Relaxed structures from a DFT study of F on O's site in amorphous InGaZnO4 (cooled at 3 K/ps)

They can include metastable forms and reference structures, such as a clean host or a free molecule. Learned potentials proposed many of the starting structures, and made any amorphous part.

A periodic cell (1 F, 24 Ga, 24 In, 95 O and 24 Zn atoms, charge +1), relaxed in r2SCAN:
168
Lattice="12.8569 0 0 0 12.8569 0 0 0 12.8569" pbc="T T T"
O 3.866 12.736 0.114
In 8.097 3.001 0.207
Ga 9.654 7.427 0.165
O 9.766 9.222 0.227
Ga 2.53 1.22 0.252
Zn 2.421 11.184 0.381
O 1.147 12.715 0.358
Zn 10.205 0.026 0.53
O 6.5 4.526 0.7
O 6.659 9.312 0.69
Zn 12.838 6.906 0.83
O 3.825 7.261 0.835
Ga 4.722 4.14 0.928
O 10.974 6.394 0.93
Zn 4.498 9.075 0.926
O 8.039 6.902 1.025
In 5.603 0.674 1.054
O 0.129 8.826 1.087
O 4.154 2.314 1.206
Zn 0.265 3.648 1.162
Zn 7.523 11.004 1.323
O 1.085 5.404 1.388
In 11.119 10.194 1.485
O 7.205 1.82 1.7
O 1.481 2.117 1.673
O 9.368 4.023 1.681
O 9.268 11.658 1.756
O 11.241 0.795 2.02
Ga 6.848 8.134 2.184
O 2.804 10.48 2.195
O 6.009 11.837 2.18
In 0.33 0.245 2.288
Zn 10.434 2.481 2.324
In 7.766 5.237 2.394
O 3.957 4.744 2.476
Ga 10.844 5.335 2.477
O 11.851 3.773 2.793
O 5.074 8.848 2.785
In 1.247 9.254 2.816
O 12.808 11.06 2.778
In 2.895 2.972 2.949
In 4.166 6.833 2.979
Ga 1.209 5.85 3.125
O 6.299 6.564 3.104
O 2.17 7.393 3.348
O 8.079 8.942 3.273
In 4.556 10.932 3.294
O 10.846 9.396 3.394
Zn 9.557 12.649 3.408
Ga 7.426 2.247 3.463
O 9.472 6.052 3.55
O 12.29 6.24 3.594
O 9.197 1.767 3.771
Zn 9.739 7.967 3.799
O 7.115 3.978 3.943
O 1.63 4.327 4.125
O 3.963 12.841 4.193
O 0.909 0.834 4.285
O 6.472 1.061 4.421
Ga 7.7 9.924 4.733
In 11.857 10.578 4.744
O 3.735 2.75 4.82
Zn 12.646 3.928 4.759
O 8.499 11.602 4.818
O 10.997 12.529 4.784
Zn 6.126 5.38 4.888
O 0.436 8.846 4.888
O 5.941 10.65 4.944
O 4.268 6 5.086
Ga 4.823 1.379 5.178
In 2.317 12.44 5.33
Ga 12.332 0.724 5.445
Zn 9.684 2.533 5.427
Zn 3.091 4.457 5.47
In 12.424 7.048 5.526
O 3.161 10.342 5.464
Zn 9.37 5.891 5.552
O 11.743 2.493 5.685
O 10.436 7.529 5.753
O 0.684 11.303 5.854
In 6.801 12.369 5.881
O 7.449 6.19 6.202
Ga 1.58 9.595 6.179
O 0.026 5.223 6.339
O 5.224 8.28 6.264
O 8.045 9.02 6.278
Ga 4.761 10.015 6.319
O 9.474 4.161 6.363
Zn 9.769 12.115 6.44
F 5.811 3.988 6.578
O 5.611 0.974 6.822
Ga 3.991 6.849 6.757
O 10.99 10.594 6.782
O 2.453 7.917 6.89
O 9.569 1.256 6.992
Zn 9.88 8.983 7.035
O 2.817 0.404 7.139
Ga 6.81 7.741 7.081
O 12.333 0.339 7.311
O 3.066 5.002 7.339
In 7.776 4.51 7.508
O 8.078 11.905 7.533
O 5.338 11.112 7.627
In 11.302 2.241 7.821
O 0.604 9.611 7.815
Ga 12.389 11.227 8.047
Zn 1.296 0.957 8.109
Zn 4.552 3.794 8.05
In 1.089 4.915 8.122
O 5.319 6.551 8.08
In 7.979 1.015 8.364
In 4.477 0.307 8.486
O 0.427 2.743 8.483
Ga 1.7 8.277 8.577
O 7.277 2.909 8.66
O 10.19 8.323 8.813
O 7.296 8.414 8.755
O 0.645 6.866 8.889
In 7 10.663 8.945
O 3.827 2.298 8.995
O 8.646 5.675 8.973
O 1.025 12.169 9.219
O 2.881 9.43 9.339
Ga 8.724 7.424 9.434
Zn 11.726 7.422 9.528
O 6.383 12.855 9.502
O 10.408 2.917 9.577
O 11.487 11.197 9.674
O 5.188 4.491 9.921
Ga 5.144 6.351 9.896
Ga 2.304 11.061 9.913
O 1.58 4.506 10.173
Zn 9.85 4.715 10.235
O 11.559 5.592 10.209
O 3.763 12.119 10.209
O 8.853 0.545 10.252
Zn 6.829 3.501 10.425
O 3.554 7.031 10.6
O 5.695 10.046 10.561
O 8.385 10.325 10.562
In 0.395 2.671 10.665
In 3.453 3.447 10.686
Zn 4.131 8.877 10.728
O 11.983 1.089 10.887
Ga 10.217 1.607 10.862
In 10.365 9.973 10.971
Ga 7.206 0.448 11.104
Ga 0.233 5.459 11.188
O 6.194 7.076 11.207
O 11.783 8.473 11.153
In 12.726 12.068 11.227
O 8.839 7.401 11.311
O 8.321 4.362 11.446
O 2.198 2.002 11.5
O 1.36 10.584 11.496
In 7.219 8.925 11.587
Ga 4.861 11.504 11.604
O 6.596 2.058 11.761
O 1.17 6.864 11.991
Zn 0.561 8.893 11.961
O 12.626 3.938 12.192
Zn 7.298 5.883 12.208
Ga 3.008 6.425 12.31
O 3.851 10.076 12.331
O 3.636 4.666 12.376
O 6.49 12.169 12.357
O 11.227 11.421 12.541
O 9.677 1.697 12.604

A periodic cell (1 F, 24 Ga, 24 In, 95 O and 24 Zn atoms, charge +1), relaxed in HSE06:
168
Lattice="12.8569 0 0 0 12.8569 0 0 0 12.8569" pbc="T T T"
O 3.869 12.759 0.105
In 8.094 3.001 0.205
Ga 9.648 7.426 0.167
O 9.804 9.213 0.235
Ga 2.529 1.235 0.265
Zn 2.436 11.207 0.402
O 1.163 12.734 0.399
Zn 10.218 0.035 0.552
O 6.5 4.527 0.696
O 6.676 9.306 0.679
Zn 12.831 6.903 0.832
O 3.831 7.261 0.828
Ga 4.725 4.141 0.919
O 10.966 6.388 0.923
Zn 4.509 9.07 0.913
In 5.599 0.678 1.048
O 8.038 6.903 1.022
O 0.135 8.819 1.098
O 4.16 2.323 1.21
Zn 0.267 3.65 1.17
Zn 7.518 11.011 1.326
O 1.08 5.405 1.392
In 11.128 10.197 1.492
O 7.189 1.827 1.695
O 1.493 2.134 1.689
O 9.351 4.021 1.68
O 9.268 11.663 1.764
O 11.26 0.813 2.025
Ga 6.849 8.139 2.182
O 2.808 10.476 2.213
O 5.988 11.84 2.163
In 0.332 0.245 2.302
Zn 10.428 2.488 2.345
In 7.758 5.239 2.382
O 3.955 4.758 2.459
Ga 10.835 5.34 2.471
O 11.837 3.787 2.804
O 5.079 8.853 2.774
In 1.25 9.255 2.813
O 12.806 11.055 2.765
In 2.903 3 2.937
In 4.168 6.84 2.965
Ga 1.209 5.854 3.123
O 6.295 6.568 3.088
O 2.175 7.395 3.325
O 8.065 8.95 3.28
In 4.559 10.933 3.292
O 10.842 9.411 3.395
Zn 9.542 12.647 3.422
Ga 7.422 2.252 3.456
O 9.464 6.062 3.53
O 12.293 6.253 3.577
O 9.189 1.771 3.779
Zn 9.732 7.981 3.796
O 7.098 3.983 3.916
O 1.63 4.335 4.12
O 3.961 12.826 4.198
O 0.905 0.814 4.291
O 6.482 1.07 4.43
Ga 7.688 9.928 4.74
In 11.864 10.575 4.734
O 3.735 2.744 4.796
Zn 12.653 3.915 4.77
O 8.48 11.606 4.834
O 10.996 12.516 4.785
Zn 6.13 5.388 4.883
O 0.441 8.83 4.884
O 5.935 10.66 4.945
O 4.269 6.011 5.083
Ga 4.822 1.373 5.152
In 2.325 12.442 5.339
Zn 9.701 2.508 5.45
Ga 12.335 0.698 5.451
Zn 3.102 4.459 5.456
Zn 9.347 5.891 5.528
In 12.413 7.04 5.502
O 3.166 10.351 5.484
O 11.76 2.47 5.71
O 10.438 7.517 5.733
O 0.692 11.297 5.798
In 6.789 12.371 5.892
O 7.44 6.187 6.215
Ga 1.578 9.601 6.163
O 9.448 4.161 6.328
O 0.03 5.234 6.334
O 5.23 8.286 6.266
O 8.047 9.01 6.266
Ga 4.764 10.018 6.322
Zn 9.76 12.094 6.439
F 5.815 3.991 6.597
O 5.576 0.952 6.801
Ga 3.993 6.862 6.751
O 10.994 10.584 6.775
O 2.467 7.939 6.896
O 9.593 1.242 7.016
Zn 9.886 8.963 7.025
Ga 6.81 7.744 7.081
O 2.808 0.378 7.156
O 12.342 0.304 7.314
O 3.05 4.993 7.328
In 7.793 4.505 7.505
O 8.065 11.915 7.537
O 5.353 11.097 7.633
In 11.326 2.194 7.84
O 0.61 9.638 7.798
Zn 1.295 0.933 8.13
Zn 4.535 3.801 8.052
In 1.087 4.924 8.114
O 5.295 6.57 8.086
Ga 12.365 11.214 8.062
In 8.007 1.008 8.38
In 4.48 0.313 8.485
O 0.426 2.722 8.502
O 7.312 2.9 8.649
Ga 1.683 8.292 8.561
O 7.304 8.416 8.745
O 10.187 8.28 8.788
O 0.643 6.871 8.861
O 3.837 2.295 9.007
O 8.635 5.667 8.978
In 6.999 10.664 8.951
O 1.008 12.163 9.253
Ga 8.719 7.418 9.434
O 2.831 9.429 9.38
O 6.388 0.008 9.494
Zn 11.725 7.413 9.537
O 10.425 2.894 9.576
O 11.464 11.198 9.682
O 5.182 4.49 9.918
Ga 5.142 6.347 9.896
Ga 2.295 11.071 9.944
O 1.573 4.5 10.155
Zn 9.855 4.702 10.223
O 11.562 5.594 10.231
O 3.772 12.11 10.197
O 8.852 0.546 10.264
Zn 6.835 3.5 10.408
O 3.573 7.035 10.62
O 5.7 10.046 10.562
O 8.388 10.301 10.556
In 0.403 2.658 10.673
In 3.445 3.451 10.68
Zn 4.123 8.89 10.724
O 11.987 1.087 10.912
Ga 10.22 1.603 10.874
In 10.359 9.976 10.994
Ga 7.196 0.462 11.098
O 11.802 8.514 11.122
Ga 0.24 5.443 11.19
O 6.219 7.069 11.182
In 12.704 12.059 11.224
O 8.848 7.42 11.31
O 8.324 4.355 11.448
O 2.202 2.019 11.513
O 1.352 10.612 11.529
In 7.212 8.917 11.575
Ga 4.861 11.51 11.6
O 6.605 2.069 11.753
O 1.169 6.85 11.991
Zn 0.56 8.902 11.977
O 12.646 3.924 12.188
Zn 7.304 5.878 12.206
Ga 3.008 6.422 12.312
O 3.857 10.092 12.333
O 6.479 12.187 12.345
O 3.642 4.666 12.365
O 11.226 11.422 12.55
O 9.666 1.694 12.605

A periodic cell (1 F, 24 Ga, 24 In, 95 O and 24 Zn atoms, charge -1), relaxed in r2SCAN:
168
Lattice="12.8569 0 0 0 12.8569 0 0 0 12.8569" pbc="T T T"
In 8.018 3.062 0.103
Ga 9.641 7.409 0.223
O 9.77 9.199 0.164
O 3.862 12.808 0.165
Ga 2.542 1.312 0.33
Zn 10.144 0.054 0.443
Zn 2.459 11.306 0.376
O 1.151 12.832 0.398
O 6.467 4.566 0.692
O 6.67 9.299 0.736
Zn 0.001 6.959 0.9
O 3.835 7.328 0.893
Ga 4.704 4.157 0.973
O 10.978 6.43 1.044
Zn 4.429 9.194 1.03
O 8.03 6.908 1.055
O 0.143 8.845 1.068
In 5.553 0.625 1.25
Zn 0.236 3.747 1.217
O 4.13 2.352 1.276
In 11.036 10.205 1.437
Zn 7.524 10.947 1.445
O 7.18 1.861 1.607
O 1.434 2.228 1.701
O 9.29 4.064 1.653
O 0.979 5.511 1.661
O 9.258 11.644 1.704
O 11.133 0.796 2.006
O 2.914 10.428 2.071
O 5.908 11.675 2.156
In 0.254 0.298 2.281
Zn 10.297 2.479 2.276
Ga 6.816 8.16 2.266
In 7.7 5.25 2.411
O 3.934 4.809 2.502
Ga 10.736 5.295 2.522
O 12.603 11.119 2.5
O 11.755 3.742 2.696
In 1.215 9.502 2.747
O 5.066 8.862 2.883
In 2.784 3.115 2.984
In 4.111 6.886 3.032
O 6.266 6.578 3.14
O 8.078 8.974 3.328
O 10.893 9.226 3.341
Zn 9.674 12.652 3.344
Ga 7.366 2.244 3.419
Ga 1.073 6.054 3.396
O 2.098 7.589 3.454
In 4.493 10.902 3.473
O 9.402 5.998 3.638
O 9.125 1.732 3.765
O 7.072 3.962 3.927
O 6.18 1.019 4.02
Zn 9.706 7.92 3.974
O 3.634 12.78 4.032
O 12.182 5.942 4.061
O 0.84 0.781 4.254
O 1.6 4.462 4.283
Zn 12.543 3.944 4.625
In 11.859 10.367 4.736
O 1.084 10.668 4.652
O 8.58 11.642 4.744
O 3.625 2.717 4.806
Ga 7.702 10.007 4.783
O 11.062 12.379 4.752
Ga 4.6 1.215 4.973
Zn 6.127 5.296 4.974
O 4.275 5.997 5.108
O 6.034 10.821 5.056
O 0.203 8.455 5.315
Ga 12.246 0.749 5.412
In 2.129 12.33 5.424
O 11.714 2.49 5.541
Zn 3.143 4.423 5.543
O 3.374 10.295 5.471
Zn 9.496 2.232 5.618
Zn 9.305 5.717 5.653
In 7.04 12.741 5.716
O 10.293 7.389 5.918
Ga 1.752 9.333 5.864
In 12.249 6.785 6.094
O 5.386 8.284 6.206
O 8.11 8.977 6.236
O 7.448 6.008 6.319
Ga 4.936 10.049 6.402
Zn 9.897 12.034 6.441
O 5.299 0.623 6.532
O 7.801 1.74 6.457
F 5.692 3.923 6.564
O 9.607 4.012 6.552
Ga 4.126 6.902 6.745
O 12.512 4.841 6.809
O 11.099 10.48 6.753
O 2.64 7.97 6.903
O 0.115 12.673 6.85
Ga 6.919 7.672 7.076
Zn 9.871 8.962 7.091
O 2.775 0.251 7.197
O 10.307 1.065 7.289
O 3.062 5.027 7.382
O 8.194 11.815 7.464
In 11.307 3.029 7.631
O 0.979 9.985 7.553
In 7.822 4.26 7.731
O 5.246 10.912 7.925
Ga 12.468 11.213 7.989
Zn 1.286 0.961 8.111
Zn 4.523 3.804 8.071
O 5.351 6.614 8.111
In 1.155 4.934 8.231
In 8.379 0.936 8.274
In 4.526 0.222 8.412
O 0.502 7.08 8.372
Ga 1.687 8.483 8.425
O 0.436 2.685 8.513
O 7.393 8.402 8.73
O 8.998 5.775 8.815
O 10.259 8.472 8.923
In 7.076 10.684 8.939
O 3.92 2.259 9.005
O 6.512 0.103 9.324
Ga 8.807 7.447 9.447
O 1.072 12.364 9.437
Zn 11.801 7.467 9.541
O 10.495 3.088 9.61
O 2.71 9.43 9.564
O 11.586 11.201 9.59
O 5.193 4.528 9.924
Ga 5.166 6.384 9.911
Ga 2.331 11.17 10.008
Zn 7.002 3.598 10.091
O 1.65 4.549 10.213
O 11.745 5.655 10.206
O 3.852 12.154 10.237
O 8.891 0.668 10.27
Zn 9.947 4.859 10.276
O 3.603 7.078 10.637
O 5.784 10.075 10.621
O 8.441 10.342 10.56
In 0.447 2.658 10.667
In 3.579 3.403 10.729
Zn 4.187 8.941 10.738
Ga 10.253 1.756 10.856
In 10.431 9.968 10.876
Ga 7.143 0.606 10.981
O 11.973 1.177 11.065
O 11.933 8.548 11.112
O 6.24 7.123 11.194
In 12.713 12.135 11.245
Ga 0.326 5.453 11.295
O 8.891 7.379 11.329
O 8.355 4.471 11.392
O 2.248 2.065 11.549
O 6.609 2.285 11.476
In 7.292 8.959 11.639
O 1.377 10.694 11.599
Ga 4.927 11.545 11.638
Zn 0.669 8.954 11.999
O 1.237 6.863 12.073
O 12.695 3.947 12.226
Zn 7.293 5.917 12.216
Ga 3.095 6.478 12.34
O 3.901 10.133 12.33
O 6.473 12.383 12.314
O 3.637 4.693 12.41
O 11.143 11.448 12.434
O 9.646 1.787 12.597

A periodic cell (1 F, 24 Ga, 24 In, 95 O and 24 Zn atoms, charge -1), relaxed in HSE06:
168
Lattice="12.8569 0 0 0 12.8569 0 0 0 12.8569" pbc="T T T"
In 8.013 3.054 0.096
O 3.879 12.836 0.132
Ga 9.631 7.42 0.22
O 9.824 9.197 0.168
Ga 2.551 1.339 0.35
Zn 2.478 11.343 0.385
O 1.194 0.004 0.469
Zn 10.166 0.062 0.451
O 6.465 4.561 0.689
O 6.694 9.298 0.727
Zn 12.853 6.961 0.91
O 3.83 7.331 0.892
Ga 4.702 4.16 0.961
O 10.967 6.425 1.018
Zn 4.414 9.196 1.025
O 8.033 6.904 1.052
O 0.163 8.842 1.084
In 5.564 0.629 1.204
Zn 0.251 3.762 1.224
O 4.137 2.358 1.271
In 11.047 10.216 1.447
Zn 7.528 10.953 1.444
O 7.169 1.864 1.602
O 1.451 2.265 1.725
O 9.262 4.056 1.65
O 0.966 5.526 1.692
O 9.27 11.645 1.708
O 11.151 0.8 2.012
O 2.929 10.432 2.072
O 5.909 11.698 2.14
In 0.261 0.293 2.302
Zn 10.297 2.47 2.3
Ga 6.815 8.17 2.263
In 7.672 5.254 2.401
Ga 10.667 5.263 2.445
O 3.942 4.824 2.485
O 12.617 11.112 2.493
O 11.731 3.765 2.68
In 1.236 9.513 2.743
O 5.071 8.872 2.871
In 2.802 3.145 2.982
In 4.112 6.895 3.026
O 6.258 6.589 3.122
O 8.075 8.975 3.328
O 10.895 9.24 3.347
Ga 7.358 2.239 3.413
Ga 1.078 6.061 3.424
Zn 9.673 12.647 3.354
O 2.105 7.597 3.455
In 4.511 10.912 3.46
O 9.404 5.994 3.611
O 9.117 1.735 3.769
O 7.063 3.961 3.904
O 6.191 1.018 4.04
Zn 9.717 7.916 3.969
O 3.639 12.757 4.048
O 12.217 5.926 4.125
O 0.836 0.742 4.266
O 1.615 4.458 4.284
Zn 12.537 3.947 4.6
In 11.873 10.356 4.737
O 1.086 10.646 4.651
O 11.068 12.365 4.749
O 3.639 2.711 4.783
Ga 7.702 10.004 4.783
O 8.567 11.643 4.754
Ga 4.6 1.206 4.966
Zn 6.123 5.277 4.985
O 6.032 10.81 5.047
O 4.276 6.003 5.108
Ga 12.241 0.739 5.42
O 0.202 8.441 5.352
In 2.134 12.309 5.424
O 11.744 2.49 5.548
Zn 3.154 4.413 5.544
O 3.366 10.287 5.479
Zn 9.483 2.223 5.635
Zn 9.301 5.704 5.63
In 7.028 12.731 5.725
O 10.297 7.367 5.91
Ga 1.751 9.319 5.874
In 12.245 6.769 6.107
O 5.389 8.285 6.217
O 8.116 8.963 6.219
O 7.449 6.003 6.322
Ga 4.932 10.049 6.394
Zn 9.891 12.015 6.427
O 5.285 0.6 6.523
O 7.798 1.702 6.47
F 5.667 3.908 6.546
O 9.607 4.005 6.551
Ga 4.131 6.907 6.743
O 11.097 10.466 6.735
O 12.49 4.849 6.878
O 2.651 7.974 6.924
O 0.103 12.656 6.851
Ga 6.925 7.672 7.066
Zn 9.877 8.94 7.082
O 2.767 0.247 7.188
O 10.31 1.069 7.268
O 3.052 5.003 7.384
O 8.194 11.795 7.468
In 11.319 3.03 7.628
O 0.973 9.977 7.557
In 7.851 4.284 7.752
O 5.257 10.907 7.913
Ga 12.454 11.195 7.975
Zn 1.27 0.941 8.105
Zn 4.537 3.804 8.08
O 5.338 6.612 8.113
In 1.164 4.935 8.237
In 8.395 0.905 8.262
In 4.521 0.224 8.402
O 0.517 7.071 8.398
Ga 1.681 8.483 8.432
O 0.43 2.668 8.534
O 7.396 8.403 8.714
O 8.999 5.788 8.833
O 10.257 8.462 8.917
In 7.069 10.677 8.935
O 3.939 2.256 9.02
O 6.512 0.101 9.31
O 1.059 12.348 9.435
Ga 8.803 7.459 9.452
O 10.508 3.091 9.605
Zn 11.806 7.475 9.553
O 2.662 9.43 9.601
O 11.545 11.216 9.559
O 5.173 4.531 9.934
Ga 5.158 6.382 9.91
Ga 2.319 11.177 10.029
Zn 6.991 3.61 10.103
O 1.637 4.543 10.209
O 3.852 12.142 10.212
O 8.887 0.692 10.251
Zn 9.949 4.858 10.281
O 11.722 5.692 10.276
O 5.779 10.075 10.612
O 8.435 10.318 10.553
In 0.449 2.645 10.677
In 3.561 3.407 10.721
O 3.615 7.086 10.655
Zn 4.171 8.956 10.732
Ga 10.254 1.763 10.85
In 10.421 9.973 10.874
Ga 7.141 0.613 10.957
O 11.97 1.173 11.071
O 11.974 8.628 11.063
O 6.255 7.116 11.173
In 12.67 12.118 11.189
Ga 0.328 5.443 11.303
O 8.886 7.41 11.331
O 8.354 4.47 11.406
O 6.619 2.281 11.477
O 2.247 2.08 11.562
In 7.269 8.955 11.624
O 1.364 10.745 11.624
Ga 4.925 11.555 11.62
Zn 0.668 8.987 12.026
O 1.233 6.848 12.084
O 12.711 3.934 12.227
Zn 7.294 5.918 12.218
Ga 3.089 6.478 12.344
O 3.905 10.152 12.325
O 6.473 12.388 12.284
O 3.639 4.696 12.401
O 11.144 11.453 12.423
O 9.637 1.784 12.585

A periodic cell (24 Ga, 24 In, 96 O and 24 Zn atoms), relaxed in r2SCAN:
168
Lattice="12.8569 0 0 0 12.8569 0 0 0 12.8569" pbc="T T T"
O 9.671 9.091 0.016
Ga 9.782 7.264 0.151
Zn 2.487 11.385 0.153
Ga 2.613 1.403 0.297
In 8.006 2.955 0.27
O 1.247 0.08 0.426
Zn 10.179 0.053 0.515
O 6.482 4.535 0.671
O 6.49 9.304 0.711
In 5.605 0.617 0.906
O 8.08 6.886 0.913
Zn 0.16 7.047 0.88
O 0.147 8.929 0.93
Ga 4.735 4.095 0.988
Zn 4.303 9.158 1.029
O 3.689 7.311 1.085
O 11.135 6.531 1.18
O 4.114 2.273 1.287
Zn 0.268 3.882 1.305
In 10.906 10.145 1.419
Zn 7.492 10.942 1.531
O 9.25 4.032 1.624
O 7.124 1.741 1.727
O 9.269 11.633 1.743
O 1.424 2.323 1.774
O 1.065 5.636 1.794
O 2.938 10.616 1.953
O 11.122 0.939 2.069
In 0.249 0.421 2.248
Ga 6.777 8.18 2.182
O 5.942 11.855 2.169
Zn 10.354 2.652 2.334
In 7.786 5.291 2.396
In 1.116 9.874 2.446
O 12.444 11.278 2.354
O 4.018 4.766 2.544
Ga 11.02 5.626 2.79
O 11.788 3.922 2.877
O 5.027 8.892 2.877
O 8.064 9.249 2.951
In 2.809 3.147 3.062
O 6.343 6.631 3.066
In 4.205 6.863 3.148
Zn 9.721 12.695 3.35
O 10.884 9.21 3.413
In 4.516 10.971 3.355
Ga 7.352 2.2 3.471
Ga 1.179 6.103 3.541
O 9.455 6.123 3.653
O 9.137 1.757 3.793
O 2.148 7.695 3.797
O 7.106 3.956 3.867
O 12.287 6.199 4.169
Zn 9.573 8.056 4.21
O 3.783 12.779 4.247
O 0.876 0.655 4.284
O 1.63 4.48 4.384
O 6.349 1.09 4.483
Ga 7.729 10.119 4.503
O 1.073 10.515 4.483
Zn 12.622 3.945 4.802
O 8.495 11.775 4.751
O 11.078 12.284 4.776
O 3.637 2.734 4.901
In 11.87 10.248 4.883
O 6.017 10.725 4.941
Zn 6.041 5.059 5.031
O 4.275 5.961 5.137
Ga 4.638 1.277 5.163
O 3.374 10.22 5.243
Ga 1.979 8.898 5.29
Ga 12.268 0.675 5.401
In 2.148 12.149 5.387
Zn 9.621 2.347 5.489
O 11.721 2.413 5.615
Zn 9.361 5.689 5.602
O 8.273 8.86 5.706
Zn 3.195 4.372 5.76
O 0.222 8.643 5.876
In 6.792 12.44 5.911
O 7.499 6.09 6.093
O 10.289 7.333 6.108
O 5.368 8.182 6.079
Ga 4.864 9.892 6.244
In 12.238 6.833 6.273
Zn 9.79 12.049 6.354
O 9.5 3.975 6.535
O 5.845 4.006 6.659
O 5.428 0.923 6.845
O 12.419 4.78 6.759
Ga 6.999 7.722 6.767
O 10.929 10.445 6.845
Ga 4.086 6.783 6.872
O 2.776 8.179 6.897
O 12.768 12.709 6.98
O 2.726 0.196 7.135
O 9.804 1.157 7.064
Zn 9.692 8.869 7.263
O 2.857 5.315 7.367
O 8.113 11.841 7.471
In 7.646 4.497 7.585
O 5.356 10.996 7.578
In 11.231 3.071 7.683
Zn 5.258 2.783 7.887
Ga 12.222 11.229 8.028
Zn 1.221 0.92 8.116
O 1.02 10.373 8.126
O 5.433 6.744 8.158
O 0.374 7.123 8.246
Ga 1.52 8.572 8.218
In 1.02 4.959 8.28
O 7.682 8.534 8.283
In 8.235 0.895 8.418
In 4.392 0.027 8.483
O 0.361 2.694 8.54
O 7.242 2.686 8.647
O 8.729 5.657 8.876
In 7.015 10.575 8.888
O 4.044 2.088 9.11
O 10.157 8.313 9.085
O 6.434 12.708 9.464
O 10.31 3.041 9.573
Ga 8.611 7.343 9.59
Zn 11.713 7.302 9.621
O 11.475 11.318 9.669
O 1.108 12.712 9.717
O 2.282 9.028 9.843
Ga 1.958 11.019 9.783
Ga 5.448 6.349 9.922
O 11.999 5.408 9.96
O 3.702 11.661 9.992
O 5.423 4.521 10.116
O 1.766 4.535 10.175
O 8.917 0.516 10.331
Zn 9.924 4.861 10.325
Zn 6.883 3.297 10.452
O 5.717 9.895 10.463
O 8.446 10.194 10.465
In 3.634 3.518 10.59
Zn 4.024 8.918 10.617
In 0.52 2.593 10.698
O 6.985 7.162 10.761
Ga 10.176 1.768 10.904
In 10.475 9.891 10.873
O 4.119 7.037 10.977
Ga 7.221 0.318 11.084
O 11.988 8.464 11.102
O 11.908 1.286 11.21
Ga 0.451 5.403 11.268
O 9.538 6.657 11.278
In 12.643 12.227 11.326
O 8.334 4.161 11.411
O 2.35 2.176 11.54
Ga 4.836 11.418 11.478
O 1.263 10.747 11.557
Zn 0.86 8.868 11.691
In 7.251 9.138 11.728
O 6.541 1.873 11.821
O 1.358 6.821 12.045
Zn 7.547 5.796 12.145
O 12.801 3.975 12.281
O 3.847 10.043 12.276
O 6.505 11.963 12.267
O 3.63 4.622 12.462
Ga 3.19 6.41 12.459
O 11.082 11.416 12.459
O 9.575 1.693 12.631
O 3.923 12.827 12.684
